Relaxed surfaces of MgZrTa2N4 (P-3m1)

Miller indices refer to the conventional cell with roughly a = 3.0 Å, c = 10.4 Å. A slab's termination, or an adsorbate's site, needn't be the most stable one. Unless it was free, the lattice is the bulk crystal's, which may come from another functional.

A (10-10) slab with MgN4Zr beyond the crystal's formula (8 Mg, 32 N, 14 Ta and 8 Zr atoms), relaxed in r2SCAN:
62
Lattice="6.1306 0 0 0 10.5949 0 0 0 26.5034" pbc="T T F"
Ta 1.534 2.364 7.893
N 0.102 3.963 8.431
N 2.964 3.963 8.432
N 0.125 1.233 8.588
N 2.943 1.233 8.588
Zr 4.599 5.073 9.115
Mg 4.599 0.06 9.335
Zr 1.533 5.287 9.255
Mg 1.534 10.492 9.447
N 3.095 6.59 10.065
N 6.101 6.59 10.055
Ta 0.043 2.571 10.203
Ta 3.024 2.57 10.205
N 3.066 9.253 10.258
N 6.13 9.254 10.254
N 4.598 3.954 10.933
Ta 4.601 7.987 10.944
N 1.533 3.975 11.007
Ta 1.53 7.985 10.975
N 4.599 1.358 11.079
N 1.533 1.362 11.16
Zr 3.081 5.331 11.894
Zr 6.115 5.329 11.894
Mg 3.079 10.576 11.966
Mg 6.117 10.582 11.968
Ta 4.598 2.652 12.824
N 1.533 6.623 12.788
N 4.597 6.637 12.775
N 1.54 9.222 12.798
N 4.591 9.226 12.792
Ta 1.534 2.645 12.872
Ta 6.129 7.95 13.632
N 3.072 1.369 13.711
N 6.123 1.373 13.705
N 0 3.971 13.716
N 3.066 3.958 13.728
Ta 3.065 7.943 13.68
Mg 1.546 0.013 14.536
Mg 4.584 0.019 14.537
Zr 1.548 5.266 14.609
Zr 4.583 5.263 14.609
N -0.001 9.233 15.343
N 3.065 9.237 15.425
Ta 0.003 2.61 15.528
N 0 6.62 15.497
Ta 3.062 2.608 15.559
N 3.065 6.641 15.57
N 1.533 1.341 16.249
N 4.597 1.342 16.245
Ta 1.49 8.024 16.3
Ta 4.64 8.025 16.299
N 1.562 4.005 16.449
N 4.568 4.005 16.439
Mg 6.129 0.103 17.056
Zr 0 5.308 17.249
Mg 3.065 10.535 17.168
Zr 3.064 5.521 17.389
N 1.408 9.362 17.916
N 4.72 9.362 17.915
N 1.431 6.632 18.073
N 4.699 6.632 18.072
Ta 6.13 8.231 18.61

A (10-10) slab (4 Mg, 16 N, 8 Ta and 4 Zr atoms), relaxed in r2SCAN:
32
Lattice="3.0653 0 0 0 10.5949 0 0 0 26.5034" pbc="T T F"
Ta 1.533 2.529 7.773
N 0 3.904 8.26
N 0 1.244 8.47
Zr 1.533 5.215 9.211
Mg 1.533 10.552 9.415
N 0 6.593 10.037
Ta 0 2.611 10.224
N 0 9.267 10.247
N 1.533 3.967 11.004
Ta 1.533 7.986 10.957
N 1.533 1.356 11.125
Zr 0 5.344 11.891
Mg 0 10.584 11.967
N 1.533 6.636 12.794
N 1.533 9.231 12.786
Ta 1.533 2.634 12.855
Ta 0 7.961 13.649
N 0 1.364 13.718
N 0 3.959 13.709
Mg 1.533 0.01 14.536
Zr 1.533 5.251 14.612
N 0 9.239 15.379
Ta 0 2.609 15.546
N 0 6.628 15.499
N 1.533 1.328 16.256
Ta 1.533 7.984 16.28
N 1.533 4.001 16.466
Mg 0 0.043 17.089
Zr 0 5.38 17.292
N 1.533 9.351 18.034
N 1.533 6.691 18.244
Ta 0 8.066 18.731

A (10-10) slab with N6Ta2Zr2 beyond the crystal's formula (3 Mg, 18 N, 8 Ta and 5 Zr atoms), relaxed in r2SCAN:
34
Lattice="3.0653 0 0 0 10.5949 0 0 0 27.3883" pbc="T T F"
N 0 3.689 7.757
Zr 1.533 5.004 8.222
N 0 6.414 9.119
N 0 9.075 9.442
Ta 0 2.609 9.468
Ta 1.533 8.036 10.035
N 1.533 1.366 10.144
N 1.533 3.97 10.123
Mg 0 10.558 10.923
Zr 0 5.357 10.976
N 1.533 6.633 11.879
N 1.533 9.219 11.892
Ta 1.533 2.625 11.984
N 0 1.345 12.846
N 0 3.96 12.814
Ta 0 7.959 12.779
Mg 1.533 0 13.694
Zr 1.533 5.297 13.694
N 0 9.25 14.542
Ta 0 2.636 14.61
N 0 6.635 14.574
Ta 1.533 7.97 15.404
N 1.533 1.376 15.497
N 1.533 3.962 15.51
Zr 0 5.237 16.412
Mg 0 0.037 16.465
N 1.533 9.229 17.245
N 1.533 6.625 17.265
Ta 1.533 2.559 17.354
N 0 1.52 17.947
Ta 0 7.986 17.92
N 0 4.181 18.269
Zr 1.533 5.59 19.166
N 0 6.906 19.631

A (10-10) slab with Mg2N2Ta2 beyond the crystal's formula (6 Mg, 18 N, 10 Ta and 4 Zr atoms), relaxed in r2SCAN:
38
Lattice="3.0653 0 0 0 10.5949 0 0 0 28.2732" pbc="T T F"
Mg 0 10.485 7.717
N 1.533 9.195 8.47
Ta 1.533 2.545 8.584
N 0 3.894 9.087
N 0 1.249 9.381
Ta 0 8.086 9.387
Zr 1.533 5.335 9.841
Mg 1.533 10.59 10.305
N 0 6.62 11.001
Ta 0 2.617 11.076
N 0 9.234 11.11
N 1.533 4.002 11.801
N 1.533 1.336 11.979
Ta 1.533 7.929 11.982
Zr 0 5.299 12.713
Mg 0 10.592 12.863
Ta 1.533 2.643 13.689
N 1.533 6.593 13.719
N 1.533 9.236 13.709
N 0 1.359 14.565
N 0 4.002 14.555
Ta 0 7.952 14.584
Mg 1.533 0.003 15.41
Zr 1.533 5.296 15.56
Ta 0 2.666 16.291
N 0 9.259 16.294
N 0 6.593 16.472
N 1.533 1.361 17.163
Ta 1.533 7.978 17.197
N 1.533 3.975 17.272
Mg 0 0.005 17.968
Zr 0 5.26 18.432
Ta 1.533 2.509 18.886
N 1.533 9.346 18.892
N 1.533 6.701 19.186
Ta 0 8.05 19.689
N 0 1.4 19.803
Mg 1.533 0.11 20.557

A (10-10) slab with Mg4 beyond the crystal's formula (12 Mg, 32 N, 16 Ta and 8 Zr atoms), relaxed in r2SCAN:
68
Lattice="3.0653 0 0 0 21.1898 0 0 0 28.2732" pbc="T T F"
Mg 0 10.424 7.737
Mg 0 2.122 8.245
N 1.533 9.164 8.487
Ta 1.533 13.137 8.575
N 0 14.486 9.102
N 0 3.849 9.377
Ta 0 8.027 9.421
N 0 11.828 9.366
Zr 1.533 5.154 9.888
Zr 1.533 15.791 10.057
Mg 1.533 10.551 10.292
Mg 1.533 21.158 10.327
N 0 17.183 10.905
N 0 6.576 10.993
N 0 9.21 11.117
Ta 0 13.193 11.052
N 0 19.895 11.078
Ta 0 2.636 11.185
N 1.533 14.565 11.847
Ta 1.533 18.592 11.815
N 1.533 3.976 11.873
N 1.533 1.362 12.02
Ta 1.533 7.906 11.983
N 1.533 11.912 11.964
Zr 0 5.317 12.726
Mg 0 0 12.85
Zr 0 15.927 12.763
Mg 0 10.572 12.859
N 1.533 17.224 13.649
N 1.533 19.827 13.632
N 1.533 6.601 13.735
N 1.533 9.234 13.724
Ta 1.533 13.231 13.665
Ta 1.533 2.639 13.781
N 0 11.956 14.549
N 0 14.589 14.538
Ta 0 18.551 14.493
N 0 1.362 14.641
N 0 3.966 14.624
Ta 0 7.959 14.608
Mg 1.533 0 15.423
Mg 1.533 10.618 15.414
Zr 1.533 5.263 15.511
Zr 1.533 15.873 15.548
N 0 9.278 16.309
Ta 0 13.284 16.291
N 0 19.828 16.253
N 0 6.625 16.426
N 0 17.214 16.4
Ta 0 2.598 16.458
Ta 1.533 18.554 17.089
N 1.533 1.295 17.195
Ta 1.533 7.997 17.221
N 1.533 11.98 17.156
N 1.533 14.613 17.28
N 1.533 4.006 17.368
Mg 0 0.032 17.946
Mg 0 10.639 17.981
Zr 0 5.398 18.216
Zr 0 16.035 18.385
N 1.533 9.362 18.907
Ta 1.533 13.163 18.852
N 1.533 17.341 18.896
N 1.533 6.704 19.171
Ta 0 8.052 19.698
N 0 12.026 19.786
Mg 1.533 19.068 20.028
Mg 1.533 10.766 20.536
